Relaxed structures: amorphous Si60B31Zn9 oxide

A learned potential made each cell by melting and quenching, and DFT then relaxed it at 0 K.

A cell of the glass, with its volume free (B12O65Si22Zn3), relaxed in r2SCAN+rVV10:
102
Lattice="11.343 0 0 0 11.343 0 0 0 11.343" pbc="T T T"
O 1.428 2.838 0.208
Si 2.987 3.319 0.303
O 3.6 10.448 0.609
Zn 4.898 0.894 0.778
O 9.79 0.862 0.771
O 0.251 9.172 0.795
B 6.316 5.822 1.095
O 9.377 5.35 1.272
B 8.726 6.564 1.299
O 9.482 7.696 1.254
O 7.378 6.686 1.38
O 9.701 3.066 1.541
B 9.939 1.75 1.8
O 3.515 3.361 1.824
B 9.017 4.182 1.875
O 5.233 5.835 1.871
Si 10.898 8.167 1.862
O 0.578 6.939 2.111
O 2.242 5.293 2.242
Zn 4.142 9.901 2.306
O 5.061 0.251 2.537
B 1.002 5.759 2.605
B 2.905 4.192 2.733
O 7.983 4.192 2.775
O 10.333 1.32 3.037
O 6.482 2.064 3.024
O 3.766 8.328 3.255
O 10.575 8.925 3.258
B 5.803 0.943 3.436
Zn 5.274 6.796 3.418
O 0.275 4.971 3.478
Si 7.123 3.327 3.823
O 2.95 3.857 4.047
O 1.228 1.872 4.376
O 5.938 4.288 4.416
Si 11.102 1.177 4.451
O 1.436 8.839 4.566
Si 3.025 8.883 4.608
O 5.856 0.542 4.734
Si 11.245 9.351 4.666
O 3.553 10.449 4.694
O 11.21 10.953 4.832
B 0.239 5.12 4.853
O 8.034 2.849 5.064
Si 1.965 3.126 5.111
O 5.936 7.209 5.074
O 10.922 6.188 5.341
O 0.875 4.217 5.648
Si 4.845 10.951 5.586
O 10.349 1.937 5.661
O 3.558 8.079 5.896
Si 5.759 4.395 6.034
O 10.545 8.636 5.956
O 5.642 9.656 6.096
Si 5.184 8.081 6.166
Si 9.042 2.607 6.309
O 2.845 2.636 6.351
O 5.49 2.878 6.554
O 7.088 5.067 6.608
O 4.484 5.24 6.572
Si 10.554 7.136 6.593
O 4.278 0.5 6.786
Si 4.181 2.085 7.079
O 9.366 4.006 7.088
O 9.118 6.661 7.179
O 8.45 1.599 7.398
Si 8.394 5.248 7.511
O 5.354 7.671 7.722
O 0.3 6.928 7.776
B 4.299 5.357 7.933
O 3.036 5.64 8.332
O 6.516 0.909 8.526
B 7.869 1.147 8.529
O 4.064 2.292 8.662
O 5.298 5.078 8.836
O 1.2 3.86 9.147
O 7.913 5.236 9.069
B 0.416 7.199 9.111
O 6.291 9.752 9.106
Si 5.526 8.338 9.186
O 2.052 1.338 9.526
Si 2.116 5.146 9.549
B 3.453 1.51 9.636
O 11.121 8.279 9.639
Si 5.91 11.235 9.635
O 4.131 11.335 9.592
O 8.559 0.857 9.67
Si 6.493 5.606 9.792
O 10.833 1.998 9.926
O 1.165 6.402 9.935
O 4.102 8.695 9.903
Si 1.001 2.487 9.996
O 6.344 7.221 10.001
O 1.793 9.881 10.09
O 10.648 10.725 10.192
Si 3.345 10.032 10.433
Si 9.93 0.782 10.497
Si 0.281 9.512 10.552
O 3.078 4.688 10.79
O 3.856 2.071 10.988
O 6.295 0.176 11.127
O 6.416 5.012 11.293

A cell of the glass, with its volume free (B10O63Si22Zn4), relaxed in r2SCAN+rVV10:
99
Lattice="11.1893 0 0 0 11.1893 0 0 0 11.1893" pbc="T T T"
O 9.08 10.432 0.102
O 4.318 1.319 0.217
Si 7.681 9.676 0.347
Si 10.276 5.943 0.424
Si 0.601 1.427 0.512
B 8.409 3.914 0.51
Si 4.19 4.929 0.626
B 4.235 0.061 0.747
O 2.69 4.38 0.711
Zn 2.614 7.889 0.913
O 9.202 4.904 1.021
O 7.919 8.26 1.147
O 8.212 2.771 1.217
O 6.562 10.466 1.158
O 10.776 2.33 1.371
O 4.308 6.392 1.415
O 1.532 0.591 1.562
O 5.298 4.243 1.629
O 10.614 7.023 1.552
B 6.961 7.71 1.933
O 6.922 6.356 2.133
O 4.372 10.967 2.06
Si 9.389 2.222 2.196
O 1.563 8.15 2.387
O 9.082 0.674 2.515
Si 5.497 5.647 2.455
O 5.958 8.443 2.542
Si 5.699 10.14 2.642
Si 11.17 8.057 2.684
O 10.441 9.549 2.719
Si 1.563 0.633 3.2
O 9.587 3.208 3.472
Si 9.946 10.899 3.51
O 2.476 1.914 3.553
O 6.73 10.839 3.649
O 0.061 0.648 3.812
O 7.375 3.968 3.837
O 5.117 2.46 3.927
O 2.173 10.508 3.933
B 8.745 4.157 3.968
O 5.023 5.765 3.962
O 4.611 9.634 4.031
O 10.639 7.413 4.09
Zn 4.791 7.704 4.314
Si 3.66 2.182 4.644
O 9.247 5.235 4.622
Si 6.503 2.862 4.662
O 9.021 10.668 4.823
Si 3.48 10.432 4.862
O 7.47 1.641 5.053
Si 9.665 6.694 5.147
Si 7.455 11.184 5.053
Zn 3.63 5.132 5.286
O 3.155 6.958 5.329
O 3.861 0.72 5.401
O 8.308 7.543 5.515
O 3.21 3.392 5.573
O 6.029 3.618 6.003
O 5.693 7.909 5.984
O 3.301 9.484 6.21
O 1.052 8.112 6.367
O 6.763 10.625 6.365
Si 2.653 7.973 6.463
O 10.428 6.591 6.587
Si 7.075 7.367 6.557
O 7.02 5.824 7.022
B 0.158 7.428 7.142
Zn 5.408 9.573 7.112
Si 6.15 4.512 7.3
O 4.586 4.879 7.714
O 3.064 7.452 7.941
O 7.035 8.248 7.956
O 6.832 3.638 8.439
O 0.237 7.608 8.494
O 9.128 8.807 8.806
O 4.294 9.151 8.911
Si 3.877 4.223 9.023
B 7.778 8.784 8.956
O 4.144 2.62 9.067
B 3.396 8.033 9.141
O 5.031 0.131 9.21
O 2.297 4.476 9.289
Si 10.334 8.058 9.574
B 7.079 3.289 9.722
B 4.452 10.213 9.773
Si 5.01 1.59 9.958
O 7.114 9.28 10.043
O 6.495 2.159 10.22
O 4.698 4.879 10.287
O 9.731 6.775 10.336
O 2.982 7.625 10.324
O 7.904 4.089 10.445
O 10.99 9.159 10.579
O 1.315 2.508 10.728
Si 1.586 4.105 10.727
O 11.102 0.315 10.769
B 10.381 10.357 10.902
O 0.347 5.064 11.057
O 4.002 10.169 11.061

A cell of the glass, with its volume free (B12O65Si22Zn3), relaxed in r2SCAN+rVV10:
102
Lattice="11.1529 0 0 0 11.1529 0 0 0 11.1529" pbc="T T T"
O 0.585 8.713 0.039
O 7.497 7.08 0.423
O 4.946 10.063 0.425
O 4.89 7.337 0.506
O 1.035 4.241 0.756
Si 10.76 3.517 0.931
O 2.98 5.563 0.87
O 7.366 10.864 0.947
O 10.983 1.949 1.183
B 1.679 5.338 1.216
O 9.422 8.209 1.225
Si 4.189 2.322 1.393
Si 10.826 8.996 1.355
B 8.346 7.417 1.463
O 10.578 10.57 1.479
O 5.319 1.2 1.628
Si 3.901 6.703 1.603
Si 5.838 10.828 1.568
O 4.918 3.711 1.735
O 1.011 6.241 2.025
O 9.862 4.158 2.129
O 2.846 7.787 2.214
Si 10.809 0.787 2.293
O 2.936 2.029 2.342
B 1.509 7.509 2.315
O 0.587 8.473 2.6
O 8.098 6.952 2.738
O 4.751 6.054 2.82
Si 5.298 4.54 3.047
O 5.649 10.126 3.006
O 6.908 4.59 3.125
O 9.503 1.064 3.194
O 0.916 0.728 3.303
B 10.171 4.405 3.427
Si 2.427 1.175 3.616
Si 7.848 5.731 3.758
O 3.275 10.967 3.812
O 0.23 4.058 3.955
O 9.261 5.061 4.21
Si 4.707 10.432 4.323
O 4.705 3.861 4.39
Si 9.158 0.412 4.64
O 2.333 4.847 4.63
O 9.616 9.959 4.593
B 0.98 4.949 4.708
O 7.542 0.425 4.76
O 2.626 2.177 4.871
O 4.523 9.018 5.112
Si 3.285 3.633 5.155
O 7.165 6.164 5.16
O 5.293 0.375 5.342
O 0.378 6.026 5.307
B 6.584 0.684 5.736
O 9.636 7.439 5.696
O 9.884 1.18 5.844
B 10.35 6.263 5.931
Si 9.892 9.038 5.877
O 4.914 6.944 6.188
B 4.968 8.336 6.178
O 0.295 9.076 6.386
Si 6.302 6.172 6.496
O 3.537 3.779 6.751
O 6.843 1.187 6.95
O 1.214 3.897 6.999
O 9.875 5.499 7.005
O 8.875 9.554 7.079
Zn 8.641 1.405 7.215
O 6.191 4.804 7.325
O 5.547 8.923 7.3
Zn 10.652 3.736 7.515
B 2.417 3.834 7.575
O 7.08 7.161 7.618
O 2.178 10.561 7.558
Si 0.87 9.64 7.774
Zn 9.028 6.759 8.126
B 6.275 8.187 8.188
O 9.57 2.528 8.465
O 10.786 10.426 8.514
Si 9.361 9.639 8.667
O 3.329 1.327 8.816
O 2.641 3.797 8.945
Si 6.211 4.462 8.927
O 1.291 8.555 8.938
Si 2.899 10.95 8.969
O 5.239 3.234 9.226
O 9.413 8.149 9.233
O 7.748 4.144 9.328
O 4.191 10.064 9.321
Si 3.723 2.727 9.508
O 6.245 8.299 9.544
O 8.474 10.611 9.586
Si 8.81 3.024 9.813
O 5.859 5.76 9.833
O 6.045 0.227 9.922
B 1.252 9.264 10.148
O 1.849 10.519 10.187
B 5.081 10.46 10.267
Si 7.527 0.298 10.576
O 8.077 1.819 10.59
O 9.908 3.76 10.73
Si 6.152 7.103 10.689
O 3.595 2.431 11.073

A cell of the glass, with its volume free (B12O65Si22Zn3), relaxed in r2SCAN+rVV10:
102
Lattice="11.2693 0 0 0 11.2693 0 0 0 11.2693" pbc="T T T"
O 4.965 0.93 0.052
O 9.205 1.312 0.121
B 2.023 1.619 0.138
O 5.311 5.324 0.099
O 6.84 2.405 0.237
O 3.073 6.639 0.212
Si 6.335 9.009 0.426
O 7.794 8.297 0.538
B 9.214 0.041 0.628
O 2.211 0.366 0.599
Si 1.792 7.511 0.649
Si 4.629 6.667 0.712
O 2.2 9.071 0.783
O 2.58 2.611 0.891
B 2.069 3.877 0.884
O 9.315 6.767 1.55
B 8.561 7.898 1.589
O 8.509 11.024 1.772
O 5.833 9.665 1.852
O 2.269 4.577 2.032
Zn 5.036 0.239 2.086
O 1.251 7.016 2.093
O 10.962 4.904 2.345
O 4.834 6.82 2.275
O 5.931 1.83 2.701
Si 1.165 5.519 2.711
Si 9.676 5.783 2.787
O 8.551 8.584 2.774
O 8.342 4.909 3.044
Zn 5.53 8.296 3.233
Si 8.613 10.149 3.151
O 3.63 0.099 3.36
B 5.617 2.589 3.706
O 10.049 10.516 3.768
O 10.11 6.437 4.24
B 10.858 0.205 4.287
O 6.368 3.647 4.257
O 1.298 5.556 4.33
O 7.484 10.251 4.319
O 10.438 1.512 4.462
Si 7.758 4.469 4.477
O 4.481 2.425 4.574
Si 4.032 0.802 4.716
O 0.816 11.066 4.685
O 5.862 7.666 4.938
O 7.867 1.363 5.008
O 8.917 3.628 5.245
O 5.401 0.144 5.3
Si 0.09 6.16 5.258
B 6.043 6.442 5.348
Si 6.989 0.067 5.429
Si 9.259 2.057 5.44
O 7.228 5.715 5.362
O 2.923 0.795 5.902
O 4.941 5.644 5.923
O 0.61 7.549 5.905
Zn 5.314 3.625 6.086
Si 1.591 11.181 6.095
O 3.25 7.37 6.308
O 10.979 5.122 6.447
B 3.702 6.102 6.396
O 2.009 9.693 6.58
Si 1.857 8.11 6.781
O 9.711 1.674 6.962
O 2.946 5.116 7.005
O 7.241 11.229 7.036
O 0.597 0.621 7.156
O 6.163 2.478 7.254
B 10.597 0.839 7.622
Si 6.567 1.125 7.997
O 8.872 4.686 8.032
Si 10.473 4.93 7.973
B 3.288 4.643 8.25
O 1.556 7.783 8.343
O 5.249 0.437 8.691
O 11.261 3.729 8.745
O 10.195 0.217 8.777
O 2.566 3.662 8.819
O 4.409 5.159 8.829
O 10.72 6.279 8.794
B 8.167 4.333 9.145
O 10.445 8.841 9.097
O 7.595 1.398 9.233
O 6.871 4.721 9.275
Si 0.215 7.597 9.258
Si 1.246 3.428 9.704
Si 10.7 10.302 9.762
Si 5.424 4.577 9.961
O 1.038 10.304 9.962
O 8.779 3.567 10.115
Si 5.044 11.033 10.12
O 3.657 10.229 10.183
O 1.289 1.894 10.266
O 4.942 3.039 10.257
O 6.343 10.161 10.55
Si 8.133 2.157 10.555
O 0.641 7.409 10.797
Si 2.259 10.281 11.002
B 5.577 2.171 11.077
O 1.348 4.346 11.069
O 5.302 7.904 11.16
O 9.948 10.368 11.218

A cell of the glass, with its volume free (B12O65Si22Zn3), relaxed in r2SCAN+rVV10:
102
Lattice="11.1018 0 0 0 11.1018 0 0 0 11.1018" pbc="T T T"
O 5.982 5.357 0.045
O 8.676 5.712 0.113
O 1.511 11.023 0.329
O 9.925 0.132 0.448
Si 7.209 6.323 0.43
O 7.237 10.905 0.376
Si 8.696 10.181 0.491
O 1.966 3.628 1.083
Si 0.231 0.244 1.236
O 2.951 7.575 1.217
O 0.354 1.721 1.904
O 8.75 9.429 1.926
O 7.132 6.54 2.017
B 3.739 7.817 2.143
Si 1.021 3.139 2.281
O 0.237 10.222 2.397
O 4.103 10.393 2.435
O 10.998 4.249 2.553
O 3.876 1.583 2.807
O 6.632 9.63 2.813
B 3.365 0.321 2.976
B 7.976 9.683 3.036
O 4.605 8.016 3.066
O 9.353 5.998 3.337
Si 7.768 6.066 3.408
Si 5.153 9.585 3.4
O 1.932 3.137 3.63
O 0.797 6.594 3.558
O 2.218 0.124 3.699
Si 10.806 5.402 3.662
O 4.47 4.019 3.766
Si 1.044 10.085 3.778
Si 3.472 2.747 3.875
O 7.068 4.679 3.94
O 1.818 8.676 3.935
O 8.496 10.039 4.242
B 1.596 7.383 4.336
O 7.433 7.226 4.492
Si 5.626 4.668 4.701
O 5.041 9.997 4.913
O 5.334 6.247 5.023
O 11.069 10.243 4.962
O 10.888 4.8 5.149
O 3.682 2.066 5.312
O 7.078 1.665 5.394
O 2.234 6.914 5.433
B 6.389 7.078 5.357
Si 9.528 10.204 5.486
Zn 5.785 0.404 5.702
O 9.288 0.541 6.224
O 5.598 3.972 6.165
O 9.04 3.365 6.255
Si 8.31 1.881 6.377
O 9.315 8.882 6.435
Si 10.058 4.625 6.514
O 6.504 7.703 6.537
Si 3.387 1.657 6.839
Si 3.079 6.956 6.813
O 1.893 1.041 6.925
O 9.461 6.134 6.869
O 4.197 8.103 6.936
O 3.557 5.447 7.047
O 4.502 0.555 7.225
B 5.527 8.33 7.274
Si 4.59 4.269 7.405
O 1.312 9.857 7.35
Si 9.407 7.654 7.511
O 3.666 2.973 7.741
O 11.1 4.183 7.676
B 1.5 0.054 7.788
O 7.798 1.893 7.94
O 2.025 7.322 8.005
O 5.939 9.189 8.208
O 10.738 8.015 8.387
Si 1.116 8.6 8.367
O 5.464 4.682 8.686
O 8.258 7.594 8.656
Zn 4.767 10.467 8.683
O 1.392 0.335 9.107
Si 0.003 3.561 9.168
O 10.067 2.296 9.26
Si 8.445 2.542 9.259
O 8.318 4.16 9.447
O 1.483 3.177 9.631
O 4.438 6.954 9.659
O 1.733 9.138 9.827
B 8.06 8.213 9.851
Si 4.856 5.452 9.986
O 3.482 10.823 10.14
O 10.522 4.701 10.196
B 1.94 10.668 10.155
O 5.499 0.837 10.278
B 9.168 4.872 10.281
O 8.85 9.258 10.265
O 3.542 4.626 10.448
Zn 3.059 7.859 10.406
B 4.138 0.901 10.514
O 7.64 1.89 10.493
O 7.128 7.73 10.744
B 6.802 0.863 10.764
Si 2.625 3.359 10.753
O 3.517 2.015 10.879

A cell of the glass, with its volume free (B10O63Si22Zn4), relaxed in r2SCAN+rVV10:
99
Lattice="11.3031 0 0 0 11.3031 0 0 0 11.3031" pbc="T T T"
B 9.147 4.111 0.35
O 4.907 11 0.321
O 9.042 10.506 0.449
Si 7.78 6.477 0.467
O 3.169 1.639 0.607
B 3.408 2.992 0.648
O 11.086 6.815 0.668
O 8.559 7.855 0.83
Si 0.145 5.289 1.11
Si 3.804 0.351 1.32
O 10.145 4.331 1.28
O 2.634 10.547 1.609
O 3.266 3.684 1.812
O 7.041 5.913 1.779
Si 8.77 10.913 2.024
O 8.241 1.12 2.39
B 6.077 6.678 2.397
O 2.29 8.005 2.417
O 7.444 9.998 2.36
O 1.017 5.496 2.452
O 6.289 7.995 2.632
O 4.885 6.109 2.681
O 4.426 0.792 2.768
Si 2.506 9.548 2.865
O 10.075 10.591 2.861
B 7.36 8.789 2.951
B 3.131 3.408 3.135
Si 1.592 6.778 3.255
B 8.548 1.626 3.637
O 2.099 2.671 3.645
O 1.214 9.928 3.808
O 9.808 2.061 3.92
O 3.756 9.857 3.873
O 4.039 3.981 4.013
O 8.236 8.449 3.972
Zn 11.026 0.312 4.057
Si 4.251 5.583 4.059
O 0.356 7.445 4.096
Si 4.244 0.079 4.235
O 2.77 6.235 4.215
O 7.638 1.62 4.693
Si 0.559 8.856 4.874
O 5.595 0.026 5.064
O 3.179 0.891 5.163
Si 2.056 2.07 5.177
O 5.244 6.03 5.254
O 0.592 1.405 5.426
O 6.216 8.587 5.492
Si 7.816 8.929 5.461
O 10.678 9.713 5.564
Si 6.992 0.515 5.68
Zn 10.151 2.56 5.686
O 7.979 10.519 5.739
O 1.629 8.528 6.058
O 2.357 3.279 6.248
Si 5.496 7.331 6.196
O 8.572 8.052 6.606
O 4.077 7.81 6.728
O 2.139 5.999 6.779
O 0.058 4.301 6.865
Si 2.522 7.556 7.016
Si 1.675 4.481 7.104
O 6.797 1.104 7.165
Zn 11.244 10.073 7.245
O 9.486 2.973 7.354
O 6.558 6.943 7.368
B 7.99 7.093 7.408
B 10.43 3.78 7.833
O 8.595 6.276 8.261
O 2.296 8.141 8.484
Si 6.282 1.126 8.695
O 1.9 4.344 8.712
O 0.786 10.36 8.753
O 5.08 2.183 8.936
Zn 7.026 5.497 8.935
O 5.356 4.808 8.99
O 5.671 10.975 9.055
O 10.655 4.057 9.165
Si 1.891 9.406 9.424
O 0.372 6.461 9.482
O 7.527 1.525 9.694
Si 0.684 4.867 9.651
O 3.179 10.304 9.782
Si 5.126 3.519 9.879
O 7.507 9.106 10.115
O 10.093 8.536 10.177
O 5.172 8.708 10.248
Si 4.736 10.282 10.169
B 6.441 8.266 10.309
B 7.567 2.551 10.608
O 6.675 6.928 10.633
Si 0.068 7.616 10.588
O 1.303 8.648 10.747
O 3.842 3.644 10.847
O 6.446 3.296 10.871
Si 8.845 9.071 11.05
O 8.569 5.251 11.086
O 1.007 4.6 11.216
O 8.741 2.878 11.266
